Relaxed point defects in Al8SbP7 (P3m1)

Each is one defect in a periodic cell, named by the atoms that it adds and removes. Nearby atoms may have rearranged, and its site needn't be the most stable one. Unless it was free, the lattice is the bulk crystal's, which may come from another functional.

Al in place of one P atom (Al49P41Sb6, charge -2), relaxed in r2SCAN:
96
Lattice="0 0 12.8945 11.78 6.8012 0 0 13.6023 0" pbc="T T T"
Al 0.003 6.803 0.047
Al 7.861 6.806 0.046
Al 1.967 10.197 0.046
Al 5.899 10.194 0.046
Al 9.813 10.198 0.044
Al 9.825 17.001 0.046
P 1.959 3.403 2.357
Sb 3.93 6.787 2.393
P 7.86 6.812 2.438
P 1.954 10.189 2.437
P 5.906 10.188 2.437
P 9.806 10.195 2.435
Sb 0.014 13.608 2.395
P 3.933 13.593 2.357
Sb 7.846 13.605 2.393
P 11.778 13.619 2.438
P 5.898 17.005 2.358
P 9.835 16.996 2.438
Al 3.926 15.866 3.217
Al 0.018 2.435 3.282
Al 1.824 5.568 3.28
Al 6.03 5.566 3.282
Al 0.001 9.067 3.279
Al 7.856 9.064 3.273
Al 3.929 9.208 3.285
Al 2.122 12.396 3.28
Al 5.738 12.394 3.281
Al 9.942 12.395 3.285
Al 7.838 16.036 3.28
Al 9.695 19.195 3.286
P 1.874 5.683 5.648
P 5.981 5.675 5.649
P 11.729 9.139 5.648
P 2.004 12.385 5.647
P 5.863 12.376 5.649
P 7.912 15.936 5.648
P 0.003 9.069 5.677
P 3.932 9.095 5.653
P 7.857 9.062 5.669
P 9.846 12.451 5.653
Al 3.928 15.866 5.678
P 9.793 19.252 5.654
Al 3.931 6.766 6.198
Al 0.035 13.618 6.196
Al 7.83 13.615 6.199
Al 1.929 3.427 6.505
Al 7.874 6.819 6.471
Al 1.962 10.176 6.47
Al 5.905 10.167 6.471
Al 9.793 10.204 6.47
Al 3.938 13.552 6.505
Al 11.762 13.623 6.471
Al 5.933 17.02 6.507
Al 9.847 17.006 6.472
Sb 3.931 6.785 8.821
Sb 0.018 13.608 8.818
Sb 7.842 13.607 8.822
P 1.939 3.413 8.921
P 5.918 3.416 8.923
P 7.868 6.82 8.878
P 1.952 10.177 8.878
P 5.908 10.178 8.877
P 9.798 10.198 8.877
P 3.934 13.569 8.921
P 11.769 13.627 8.878
P 9.849 17 8.879
Al 1.818 5.599 9.728
Al 6.037 5.6 9.736
Al 0.002 9.067 9.726
Al 7.856 9.065 9.715
Al 3.929 9.203 9.717
Al 11.768 9.224 9.735
Al 2.098 12.374 9.728
Al 5.763 12.371 9.735
Al 9.937 12.398 9.718
Al 3.928 15.867 9.67
Al 7.871 16.027 9.727
Al 9.701 19.199 9.717
P 1.92 5.668 12.09
P 5.941 5.667 12.099
P 0.003 9.067 12.135
P 3.931 9.121 12.095
P 7.854 9.065 12.121
P 11.761 9.107 12.099
P 1.991 12.427 12.09
P 5.873 12.425 12.099
P 9.869 12.438 12.096
P 3.93 15.867 12.095
P 7.881 15.907 12.089
P 9.774 19.242 12.096
Al 3.931 6.806 12.675
Al 0.001 13.597 12.677
Al 7.866 13.598 12.676
Al 1.955 3.409 12.889
Al 3.932 13.584 12.889
Al 5.909 17.008 12.89

Al in place of one Sb atom (Al49P42Sb5, charge -2), relaxed in r2SCAN:
96
Lattice="0 0 12.8945 11.78 6.8012 0 0 13.6023 0" pbc="T T T"
Al 1.942 3.383 0.048
Al 7.876 6.793 0.047
Al 1.963 10.224 0.046
Al 5.897 10.196 0.04
Al 11.777 13.611 0.04
Al 5.883 16.997 0.04
Al 9.838 10.191 0.052
Al 3.904 13.587 0.054
Al 9.818 17.025 0.054
Al 0.005 0.003 2.406
P 1.961 3.399 2.434
P 5.87 3.388 2.435
P -0.001 6.819 2.436
Sb 3.926 6.797 2.39
P 7.852 6.803 2.434
P 1.965 10.194 2.432
P 5.905 10.191 2.436
P 9.807 10.206 2.438
P 3.925 13.603 2.44
Sb 7.85 13.605 2.387
P 9.821 17 2.441
Al 3.899 2.254 3.249
Al 9.806 5.662 3.23
Al 0 9.089 3.248
Al 7.869 9.054 3.248
Al 11.771 9.085 3.232
Al 1.973 12.453 3.232
Al 1.825 5.578 3.266
Al 6.032 5.592 3.266
Al 3.919 9.224 3.267
Al 5.745 12.394 3.266
Al 9.947 12.386 3.267
Al 7.859 16.03 3.267
P 1.918 5.643 5.648
P 5.931 5.64 5.646
P 3.928 9.114 5.647
P 11.777 9.136 5.641
P 2.023 12.433 5.641
P 5.846 12.439 5.648
P 9.859 12.445 5.647
P 7.852 15.92 5.648
P 9.756 19.233 5.64
P 7.861 9.066 5.67
P 3.919 15.862 5.671
P 11.777 15.875 5.67
Al 0.001 13.601 6.132
Al 3.927 6.798 6.218
Al 7.852 13.602 6.212
Al 1.949 3.392 6.478
Al 5.88 3.394 6.476
Al -0.001 6.81 6.477
Al 7.866 6.793 6.478
Al 1.964 10.215 6.478
Al 5.898 10.193 6.477
Al 9.832 10.195 6.483
Al 3.914 13.591 6.483
Al 9.816 17.018 6.484
Sb 3.924 6.798 8.841
Sb 11.777 6.799 8.778
Sb 7.849 13.602 8.831
P 1.978 3.39 8.878
P 5.876 3.392 8.881
P 7.85 6.819 8.878
P 1.944 10.188 8.877
P 5.897 10.195 8.882
P 9.795 10.191 8.883
P 3.926 13.62 8.882
P 11.778 13.611 8.882
P 9.832 16.991 8.884
Al 3.92 2.265 9.729
Al 1.827 5.581 9.733
Al 6.024 5.592 9.73
Al 9.694 5.598 9.726
Al 7.847 9.066 9.728
Al 3.916 9.22 9.73
Al 11.776 9.203 9.726
Al 2.078 12.397 9.725
Al 5.749 12.394 9.732
Al 9.941 12.386 9.729
Al 11.777 15.866 9.728
Al 7.854 16.022 9.729
P 1.916 5.64 12.102
P 5.936 5.642 12.099
P 3.925 9.115 12.099
P 7.86 9.068 12.129
P 11.776 9.105 12.08
P 1.996 12.447 12.079
P 5.843 12.442 12.101
P 9.858 12.442 12.097
P 3.92 15.86 12.131
P 7.854 15.922 12.099
P 11.777 15.875 12.129
P 9.781 19.247 12.08
Al 3.927 6.797 12.672
Al 7.853 13.603 12.67
Al 11.778 20.4 12.838
